Relaxed structures from a DFT study of these cases:
- an O vacancy with added F near the interface of amorphous Al2O3 on amorphous In3GaZn2O8
- an O vacancy near the interface of amorphous Al2O3 on amorphous In3GaZn2O8

They can include metastable forms and reference structures, such as a clean host or a free molecule. Learned potentials proposed many of the starting structures, and made any amorphous part.

A periodic cell (Al52Ga10In30O158Zn20), relaxed in r2SCAN:
270
Lattice="11 0 0 0 11 0 0 0 26.1985" pbc="T T T"
O 7.546 9.464 0.245
O 0.341 10.059 0.199
In 8.258 3.514 0.382
In 2.564 3.74 0.633
O 5.553 7.153 0.626
Zn 6.935 0.229 0.803
Zn 3.604 0.333 0.768
O 9.225 5.182 1.013
Ga 5.741 5.263 1.043
O 5.983 3.19 1.145
In 3.474 7.447 1.103
In 9.401 9.094 1.08
O 1.318 7.724 1.157
O 3.861 5.209 1.417
In 0.095 6.018 1.412
Zn 0.057 2.414 1.613
O 9.188 2.239 1.711
O 3.279 9.669 1.741
O 3.301 2.027 1.916
Zn 1.341 9.704 1.954
O 1.043 3.978 2.261
O 5.862 0.105 2.432
O 9.45 7.486 2.421
O 0.871 0.789 2.564
O 8.867 10.504 2.584
Zn 8.464 5.718 2.723
In 5.349 2.117 2.789
O 6.528 5.624 2.762
O 3.937 7.256 3.168
Zn 4.139 5.174 3.418
Ga 10.342 0.087 3.509
Ga 2.352 1.531 3.478
Zn 8.878 2.713 3.538
O 0.574 6.504 3.623
O 0.261 9.434 3.644
In 4.286 9.443 3.577
O 7.169 1.953 3.952
O 9.446 4.492 4.02
Ga 10.2 7.729 4.134
O 4.721 3.509 4.208
O 6.159 8.916 4.217
In 7.276 10.69 4.161
O 3.548 0.353 4.29
In 0.655 4.428 4.314
Zn 2.317 7.112 4.297
O 10.043 1.483 4.621
In 6.428 6.878 4.581
O 2.668 5.277 4.822
O 1.775 2.566 4.894
O 8.549 7.12 5.03
O 2.958 8.696 5.245
Zn 1.194 9.481 5.389
In 6.323 2.863 5.642
O 8.836 10.145 5.607
O 6.859 4.978 5.691
O 10.853 8.092 5.916
O 6.355 0.481 6.011
Zn 4.327 0.483 6.056
In 8.968 4.981 6.068
In 3.146 3.882 6.197
O 0.121 4.835 6.31
O 5.184 6.924 6.287
In 9.171 1.026 6.497
Zn 1.187 1.585 6.54
O 4.515 2.364 6.621
O 8.146 2.938 6.763
In 8.876 8.396 6.881
O 1.19 10.648 6.879
Zn 0.395 6.558 7.075
In 3.891 8.222 7.149
Zn 5.882 5.469 7.335
O 10.627 1.964 7.548
O 4.315 10.273 7.618
O 9.37 6.41 7.67
O 2.123 2.853 7.753
O 1.788 7.744 7.9
In 6.447 10.742 8.034
O 4.17 4.722 8.077
O 7.186 8.726 8.07
Ga 0.921 9.453 8.225
O 8.372 0.543 8.416
In 4.009 2.543 8.704
O 10.171 9.125 8.801
O 5.959 1.712 8.937
In 7.802 2.765 8.868
O 6.828 4.807 8.933
In 0.382 3.038 9.111
Zn 8.629 5.59 9.262
O 4.377 7.994 9.266
O 9.455 3.857 9.74
In 3.934 10.104 9.832
Zn 2.261 7.51 9.861
O 1.795 9.658 9.851
O 3.239 1.075 9.976
In 4.777 5.241 10.049
In 6.576 8.155 10.016
In 9.27 0.075 10.216
O 6.048 10.202 10.232
O 10.845 1.37 10.432
Ga 10.131 8.031 10.357
O 1.774 3.775 10.454
O 8.495 7.147 10.464
Zn 1.494 0.463 10.655
O 4.596 3.275 10.714
O 0.522 6.917 10.676
Zn 5.975 1.738 10.941
O 7.975 1.689 10.901
O 3.18 6.332 11.119
O 6.001 6.434 11.218
O 9.816 9.487 11.534
Ga 2.975 2.796 11.577
In 9.282 2.952 11.889
In 1.4 5.348 11.945
O 3.719 9.522 11.956
Zn 7.869 6.265 12.197
O 2.119 1.307 12.331
In 4.493 7.478 12.34
O 10.779 4.13 12.557
O 6.295 8.58 12.591
Zn 5.551 10.347 12.569
O 5.361 1.227 12.665
O 7.948 4.428 12.736
O 2.901 4.113 12.871
O 10.036 1.427 13.332
Ga 9.883 8.881 13.309
O 8.676 7.474 13.516
In 2.398 9.523 13.541
Ga 0.853 1.492 13.616
O 0.608 8.392 13.746
O 3.393 7.697 14.037
O 0.92 5.71 14.189
Ga 5.927 1.87 14.278
O 5.671 3.734 14.346
Al 10.935 4.283 14.301
Al 7.489 4.12 14.417
Zn 3.851 4.332 14.426
In 7.143 8.581 14.539
O 6.098 10.422 14.633
O 1.305 10.957 14.566
O 7.698 2.305 14.653
O 0.968 2.918 14.749
O 9.234 9.872 14.73
Al 0.663 7.18 15.067
In 9.23 1.031 15.272
O 9.452 4.474 15.296
O 7.227 5.654 15.392
O 3.355 9.734 15.66
O 4.929 1.436 15.835
Al 3.682 7.648 15.842
O 4.03 5.787 15.868
O 5.568 7.724 15.878
Al 4.935 10.646 15.903
O 10.169 7.367 15.979
Al 8.834 6.182 16.109
O 1.958 7.054 16.24
O 3.003 3.575 16.285
Al 1.817 10.594 16.263
Al 5.736 5.829 16.421
Al 1.266 2.69 16.53
Al 9.533 9.273 16.472
Al 2.353 5.274 16.646
O 8.005 8.234 16.567
O 10.481 2.095 16.689
O 2.124 1.187 16.863
Al 4.495 2.816 16.923
O 0.317 9.775 16.885
O 0.663 4.401 16.983
O 8.625 10.881 16.997
Al 9.774 3.66 17.2
O 5.715 4.114 17.215
O 5.403 9.863 17.407
Al 6.447 8.295 17.457
O 8.772 5.159 17.619
O 8.042 2.705 17.661
O 3.831 7.785 17.852
O 6.463 6.467 17.954
Al 7.249 4.229 18.112
Al 8.038 1.026 18.242
O 2.592 10.265 18.179
O 4.222 2.009 18.441
O 2.527 5.348 18.409
Al 4.059 9.396 18.447
Al 0.815 9.655 18.627
Al 2.539 1.153 18.722
O 1.438 2.624 18.75
Al 2.673 6.993 18.936
Al 1.072 4.42 19.024
O 6.541 0.569 19.123
O 10.184 3.535 19.068
O 1.306 8.051 19.16
O 6.792 8.584 19.208
O 10.117 9.143 19.218
O 0.012 5.805 19.399
O 0.811 0.252 19.513
O 9.33 0.948 19.468
Al 10.868 1.907 19.484
Al 7.147 6.824 19.618
O 7.436 4.694 19.828
Al 9.389 5.061 19.843
Al 5.126 1.538 19.921
Al 10.613 7.477 19.87
O 8.863 6.828 19.962
O 4.519 9.372 20.182
Al 6.401 10.02 20.264
Al 9.472 10.384 20.272
O 3.364 0.898 20.388
O 3.406 6.819 20.532
O 5.912 6.412 20.85
O 1.805 4.349 20.862
O 5.889 2.844 20.951
O 7.974 10.185 21.081
O 0.444 1.935 21.23
Al 6.116 4.652 21.283
Al 4.811 7.781 21.315
Al 0.953 0.223 21.428
O 5.585 0.379 21.356
O 2.075 9.856 21.541
Al 3.793 10.518 21.486
O 9.791 4.668 21.556
Al 2.911 5.524 21.612
O 0.1 7.472 21.589
O 10.428 10.411 21.723
O 6.145 8.788 22.001
Al 1.356 3.129 22.056
O 4.331 4.601 22.183
Al 6.492 1.704 22.285
Al 1.668 8.175 22.367
Al 0.058 5.78 22.458
O 3.59 8.269 22.593
O 8.154 2.296 22.673
Al 7.534 9.573 22.666
O 7.153 4.857 22.805
O 1.834 6.321 22.763
Al 8.804 4.109 22.931
O 2.738 2.439 22.991
O 0.587 4.059 23.294
O 3.975 10.942 23.288
O 0.999 0.44 23.426
Al 10.437 10.011 23.421
Al 4.124 3.423 23.495
O 8.964 8.911 23.48
O 7.01 0.088 23.569
O 5.567 2.404 23.673
O 9.774 5.895 23.721
Al 2.633 0.882 23.87
O 0.724 8.813 23.854
O 4.969 6.424 24.093
Al 8.52 1.505 24.245
Al 6.523 5.754 24.218
Al 4.105 7.894 24.216
Al 9.215 7.379 24.407
Al 5.395 10.795 24.351
O 9.814 0.327 24.56
O 9.318 3.369 24.581
O 7.518 7.111 24.835
O 5.341 9.093 24.83
Al 0.051 3.846 24.937
Al 0.515 0.605 25.349
O 3.986 3.39 25.285
O 2.781 8.027 25.353
O 2.337 0.621 25.55
O 7.444 1.784 25.646
Al 5.67 2.59 25.579
O 6.57 4.596 25.564
Al 0.989 8.398 25.617
O 5.173 0.764 25.828
O 0.438 2.33 25.848
O 10.235 7.75 25.796
Al 6.515 8.203 25.826
O 0.998 4.946 25.951
